Relaxed crystal structures

Mn2CoRh (Immm), relaxed in r2SCAN:
{"group": "Immm", "cell": {"a": 3.666, "b": 3.812, "c": 7.497}, "sites": [["Mn", "4i", 0, 0, 0.2458], ["Co", "2b", 0, 0.5, 0.5], ["Rh", "2d", 0.5, 0, 0.5]]}
